Relaxed structures from a DFT study of MoO(OH)Cl2 adsorbed on Si-terminated Mo3Si(110)

They can include metastable forms and reference structures, such as a clean host or a free molecule. Learned potentials proposed many of the starting structures, and made any amorphous part.

A slab (Cl2HMo49O2Si24), relaxed in rev-vdW-DF2 with the first 32 atoms held:
78
Lattice="11.9807 0 0 -3.9936 11.2955 0 0 0 22.5" pbc="T T F"
Si 5.99 0 6
Si 9.984 1.412 6
Si 1.997 2.824 6
Si 5.99 4.236 6
Si -1.997 5.648 6
Si 1.997 7.06 6
Si 5.99 8.472 6
Si -1.997 9.884 6
Mo 0.499 0.706 6.865
Mo 3.494 0.706 6.865
Mo -0.499 3.53 6.865
Mo 8.486 3.53 6.865
Mo 4.493 6.354 6.865
Mo 7.488 6.354 6.865
Mo 0.499 9.178 6.865
Mo 3.494 9.178 6.865
Mo 7.987 0.706 7.729
Mo 5.99 2.118 7.729
Mo 3.994 3.53 7.729
Mo 1.997 4.942 7.729
Mo 0 6.354 7.729
Mo -1.997 7.766 7.729
Mo 7.987 9.178 7.729
Mo 5.99 10.589 7.729
Mo 1.498 2.118 8.594
Mo 10.483 2.118 8.594
Mo 6.489 4.942 8.594
Mo 9.485 4.942 8.594
Mo 2.496 7.766 8.594
Mo 5.491 7.766 8.594
Mo -1.498 10.589 8.594
Mo 1.498 10.589 8.594
Si 0.005 0.015 9.433
Si 3.973 1.401 9.435
Si 7.994 2.831 9.431
Si 7.98 7.05 9.434
Si 0.017 8.482 9.435
Si 3.984 9.867 9.434
Si 0.002 4.225 9.453
Si 3.989 5.647 9.451
Mo 9.43 0.618 10.317
Mo 6.559 0.782 10.312
Mo 5.423 3.458 10.29
Mo 1.465 6.259 10.326
Mo -1.425 6.43 10.289
Mo -2.564 9.1 10.308
Mo 6.547 9.26 10.323
Mo 2.53 3.616 10.362
Mo 9.977 3.519 11.14
Mo 7.986 4.939 11.145
Mo 1.991 0.69 11.159
Mo 0.007 2.114 11.185
Mo 6.006 6.361 11.165
Mo 3.992 7.764 11.168
Mo 2.004 9.18 11.17
Mo 0.006 10.585 11.151
Mo 4.469 2.026 12.032
Mo 7.544 2.175 12.104
Mo 8.446 7.723 12.115
Mo -0.471 7.849 12.052
Mo 4.454 10.525 12.108
Mo 7.527 10.648 12.11
Mo 0.428 4.787 12.226
Mo 3.569 5.12 12.22
Si 5.975 4.132 12.648
Si -2.001 5.745 12.637
Si 6.049 0.065 12.684
Si 9.941 1.351 12.695
Si 1.884 7.008 12.695
Si 6.032 8.533 12.7
Si -2.046 9.818 12.684
Si 2.043 2.743 12.776
O 4.026 5.122 14.325
Mo 1.991 4.864 14.38
O 2.242 2.972 14.462
Cl -0.387 4.478 14.676
H 4.319 5.984 14.682
Cl 1.932 6.726 15.802

A slab (Cl2HMo49O2Si24), relaxed in rev-vdW-DF2 with the first 32 atoms held:
78
Lattice="11.9807 0 0 -3.9936 11.2955 0 0 0 22.5" pbc="T T F"
Si 5.99 0 6
Si 9.984 1.412 6
Si 1.997 2.824 6
Si 5.99 4.236 6
Si -1.997 5.648 6
Si 1.997 7.06 6
Si 5.99 8.472 6
Si -1.997 9.884 6
Mo 0.499 0.706 6.865
Mo 3.494 0.706 6.865
Mo -0.499 3.53 6.865
Mo 8.486 3.53 6.865
Mo 4.493 6.354 6.865
Mo 7.488 6.354 6.865
Mo 0.499 9.178 6.865
Mo 3.494 9.178 6.865
Mo 7.987 0.706 7.729
Mo 5.99 2.118 7.729
Mo 3.994 3.53 7.729
Mo 1.997 4.942 7.729
Mo 0 6.354 7.729
Mo -1.997 7.766 7.729
Mo 7.987 9.178 7.729
Mo 5.99 10.589 7.729
Mo 1.498 2.118 8.594
Mo 10.483 2.118 8.594
Mo 6.489 4.942 8.594
Mo 9.485 4.942 8.594
Mo 2.496 7.766 8.594
Mo 5.491 7.766 8.594
Mo -1.498 10.589 8.594
Mo 1.498 10.589 8.594
Si 11.973 0.007 9.434
Si 3.99 1.398 9.436
Si 7.992 2.817 9.439
Si -0.009 4.224 9.43
Si 3.998 5.662 9.443
Si 0.013 8.482 9.445
Si 7.979 7.037 9.453
Si 3.984 9.867 9.453
Mo 9.404 0.629 10.32
Mo 6.56 0.784 10.331
Mo 5.447 3.435 10.315
Mo 2.54 3.62 10.312
Mo 1.431 6.277 10.31
Mo -1.471 6.43 10.323
Mo -2.531 9.11 10.28
Mo 6.551 9.227 10.36
Mo 7.997 4.902 11.135
Mo 5.972 6.323 11.137
Mo 2.002 0.712 11.151
Mo 0.008 2.121 11.151
Mo 9.99 3.527 11.155
Mo 3.986 7.75 11.186
Mo 1.998 9.187 11.173
Mo 0.004 10.59 11.168
Mo 7.563 10.691 12.04
Mo 4.42 2.032 12.063
Mo 0.417 4.882 12.088
Mo 3.475 5.007 12.105
Mo 8.407 7.669 12.096
Mo -0.504 7.813 12.092
Mo 4.462 10.523 12.141
Mo 7.594 2.234 12.185
Si 6.051 0.089 12.706
Si 9.961 1.335 12.683
Si 2.026 2.895 12.685
Si 5.819 4.157 12.684
Si 1.905 7.01 12.689
Si -2.065 9.808 12.686
Si -1.981 5.697 12.79
Si 5.978 8.533 12.78
Mo 7.324 5.671 13.803
O 7.109 7.711 13.81
O 9.37 5.444 14.436
Cl 7.652 3.168 14.645
H 9.457 4.524 14.785
Cl 5.492 5.789 15.297

A slab (Cl2HMo49O2Si24), relaxed in rev-vdW-DF2 with the first 32 atoms held:
78
Lattice="11.9807 0 0 -3.9936 11.2955 0 0 0 22.5" pbc="T T F"
Si 5.99 0 6
Si 9.984 1.412 6
Si 1.997 2.824 6
Si 5.99 4.236 6
Si -1.997 5.648 6
Si 1.997 7.06 6
Si 5.99 8.472 6
Si -1.997 9.884 6
Mo 0.499 0.706 6.865
Mo 3.494 0.706 6.865
Mo -0.499 3.53 6.865
Mo 8.486 3.53 6.865
Mo 4.493 6.354 6.865
Mo 7.488 6.354 6.865
Mo 0.499 9.178 6.865
Mo 3.494 9.178 6.865
Mo 7.987 0.706 7.729
Mo 5.99 2.118 7.729
Mo 3.994 3.53 7.729
Mo 1.997 4.942 7.729
Mo 0 6.354 7.729
Mo -1.997 7.766 7.729
Mo 7.987 9.178 7.729
Mo 5.99 10.589 7.729
Mo 1.498 2.118 8.594
Mo 10.483 2.118 8.594
Mo 6.489 4.942 8.594
Mo 9.485 4.942 8.594
Mo 2.496 7.766 8.594
Mo 5.491 7.766 8.594
Mo -1.498 10.589 8.594
Mo 1.498 10.589 8.594
Si 3.979 1.418 9.424
Si 7.992 2.83 9.413
Si 4.005 5.671 9.449
Si 0.01 8.486 9.399
Si 3.996 9.868 9.437
Si 0.024 0.004 9.452
Si 0.008 4.236 9.468
Si 7.989 7.067 9.452
Mo 9.436 0.614 10.321
Mo 6.567 0.8 10.314
Mo 5.431 3.446 10.32
Mo 2.537 3.623 10.315
Mo 1.429 6.3 10.341
Mo -1.459 6.397 10.278
Mo 6.575 9.243 10.33
Mo -2.531 9.091 10.369
Mo 9.962 3.488 11.137
Mo 7.958 4.908 11.149
Mo 0.042 10.651 11.08
Mo 2.013 0.724 11.184
Mo 0.002 2.115 11.177
Mo 6.002 6.366 11.175
Mo 3.998 7.774 11.189
Mo 2.025 9.204 11.156
Mo -0.388 7.913 11.992
Mo 4.447 2.065 12.117
Mo 7.525 2.171 12.111
Mo 3.532 5.05 12.081
Mo 4.462 10.536 12.118
Mo 7.561 10.665 12.124
Mo 0.398 4.902 12.226
Mo 8.411 7.612 12.211
Si 9.964 5.583 12.625
Si 6.026 0.069 12.686
Si 9.947 1.346 12.698
Si 2.048 2.932 12.684
Si 5.924 4.179 12.69
Si 6.051 8.559 12.708
Si 1.969 7.065 12.815
Si -2.027 9.904 12.751
O -0.946 9.06 13.779
Mo -0.725 7.021 14.191
O 1.467 7.293 14.537
Cl 0.027 4.762 14.836
Cl 8.875 7.371 14.769
H 1.797 6.569 15.113

A slab (Cl2HMo49O2Si24), relaxed in rev-vdW-DF2 with the first 32 atoms held:
78
Lattice="11.9807 0 0 -3.9936 11.2955 0 0 0 22.5" pbc="T T F"
Si 5.99 0 6
Si 9.984 1.412 6
Si 1.997 2.824 6
Si 5.99 4.236 6
Si -1.997 5.648 6
Si 1.997 7.06 6
Si 5.99 8.472 6
Si -1.997 9.884 6
Mo 0.499 0.706 6.865
Mo 3.494 0.706 6.865
Mo -0.499 3.53 6.865
Mo 8.486 3.53 6.865
Mo 4.493 6.354 6.865
Mo 7.488 6.354 6.865
Mo 0.499 9.178 6.865
Mo 3.494 9.178 6.865
Mo 7.987 0.706 7.729
Mo 5.99 2.118 7.729
Mo 3.994 3.53 7.729
Mo 1.997 4.942 7.729
Mo 0 6.354 7.729
Mo -1.997 7.766 7.729
Mo 7.987 9.178 7.729
Mo 5.99 10.589 7.729
Mo 1.498 2.118 8.594
Mo 10.483 2.118 8.594
Mo 6.489 4.942 8.594
Mo 9.485 4.942 8.594
Mo 2.496 7.766 8.594
Mo 5.491 7.766 8.594
Mo -1.498 10.589 8.594
Mo 1.498 10.589 8.594
Si 0.004 0.021 9.436
Si 3.99 1.389 9.436
Si -0.013 4.221 9.43
Si 4 5.656 9.431
Si 7.979 7.05 9.433
Si 0.012 8.484 9.435
Si 7.989 2.817 9.452
Si 3.983 9.883 9.451
Mo 9.41 0.643 10.333
Mo 5.448 3.439 10.289
Mo 2.545 3.621 10.313
Mo 1.433 6.273 10.315
Mo -1.438 6.438 10.321
Mo -2.547 9.09 10.31
Mo 6.539 9.27 10.29
Mo 6.561 0.767 10.364
Mo 3.986 7.753 11.135
Mo 1.991 0.71 11.153
Mo -0.001 2.126 11.168
Mo 9.988 3.532 11.162
Mo 7.994 4.955 11.151
Mo 5.989 6.346 11.15
Mo 1.991 9.184 11.18
Mo -0.011 10.582 11.165
Mo 4.413 2.062 12.034
Mo 0.45 4.886 12.105
Mo 3.527 5.013 12.107
Mo 8.461 7.707 12.113
Mo -0.459 7.821 12.11
Mo 7.547 10.639 12.062
Mo 7.62 2.239 12.21
Mo 4.359 10.463 12.221
Si 5.896 4.176 12.643
Si 6.084 8.496 12.633
Si 9.958 1.289 12.706
Si 2.035 2.899 12.682
Si -1.959 5.698 12.697
Si 1.953 7 12.691
Si -2.047 9.816 12.685
Si 5.903 0.026 12.793
O 6.042 0.235 14.495
Mo 7.917 0.577 14.453
Cl 4.246 9.468 14.641
Cl 7.656 2.951 14.688
O 9.269 0.713 15.807
H 5.723 11.18 16.063

A slab (Cl2HMo49O2Si24), relaxed in rev-vdW-DF2 with the first 32 atoms held:
78
Lattice="11.9807 0 0 -3.9936 11.2955 0 0 0 22.5" pbc="T T F"
Si 5.99 0 6
Si 9.984 1.412 6
Si 1.997 2.824 6
Si 5.99 4.236 6
Si -1.997 5.648 6
Si 1.997 7.06 6
Si 5.99 8.472 6
Si -1.997 9.884 6
Mo 0.499 0.706 6.865
Mo 3.494 0.706 6.865
Mo -0.499 3.53 6.865
Mo 8.486 3.53 6.865
Mo 4.493 6.354 6.865
Mo 7.488 6.354 6.865
Mo 0.499 9.178 6.865
Mo 3.494 9.178 6.865
Mo 7.987 0.706 7.729
Mo 5.99 2.118 7.729
Mo 3.994 3.53 7.729
Mo 1.997 4.942 7.729
Mo 0 6.354 7.729
Mo -1.997 7.766 7.729
Mo 7.987 9.178 7.729
Mo 5.99 10.589 7.729
Mo 1.498 2.118 8.594
Mo 10.483 2.118 8.594
Mo 6.489 4.942 8.594
Mo 9.485 4.942 8.594
Mo 2.496 7.766 8.594
Mo 5.491 7.766 8.594
Mo -1.498 10.589 8.594
Mo 1.498 10.589 8.594
Si 0.011 0.006 9.429
Si 3.993 1.416 9.43
Si 7.982 2.829 9.441
Si -0.008 4.225 9.435
Si 4.001 5.658 9.44
Si 7.991 7.052 9.443
Si 3.971 9.872 9.444
Si 0.009 8.484 9.46
Mo 9.425 0.623 10.302
Mo 6.512 0.777 10.345
Mo 5.424 3.441 10.325
Mo 2.576 3.599 10.313
Mo 1.413 6.285 10.315
Mo -1.43 6.441 10.305
Mo -2.498 9.098 10.349
Mo 6.552 9.255 10.295
Mo 1.996 0.727 11.124
Mo -0.011 2.119 11.148
Mo 4.008 7.776 11.148
Mo -0.016 10.627 11.135
Mo 9.986 3.54 11.153
Mo 7.986 4.94 11.164
Mo 5.992 6.342 11.156
Mo 1.979 9.163 11.187
Mo 7.553 2.198 12.067
Mo 0.447 4.88 12.091
Mo 3.56 4.978 12.101
Mo 8.455 7.704 12.081
Mo 4.483 10.53 12.086
Mo 7.512 10.662 12.064
Mo 4.379 1.967 12.207
Mo -0.362 7.939 12.272
Si 6.126 0.025 12.746
Si 9.937 1.359 12.679
Si 2.008 2.893 12.677
Si 5.943 4.139 12.697
Si -1.936 5.743 12.683
Si 2.032 6.94 12.661
Si 6.05 8.526 12.673
Si -2.165 9.885 12.833
Mo 0.251 10.075 13.902
O -1.591 10.485 14.298
O -0.216 8.141 14.354
Cl 4.263 1.325 14.626
H 0.478 7.669 14.861
Cl 2.011 9.579 15.416
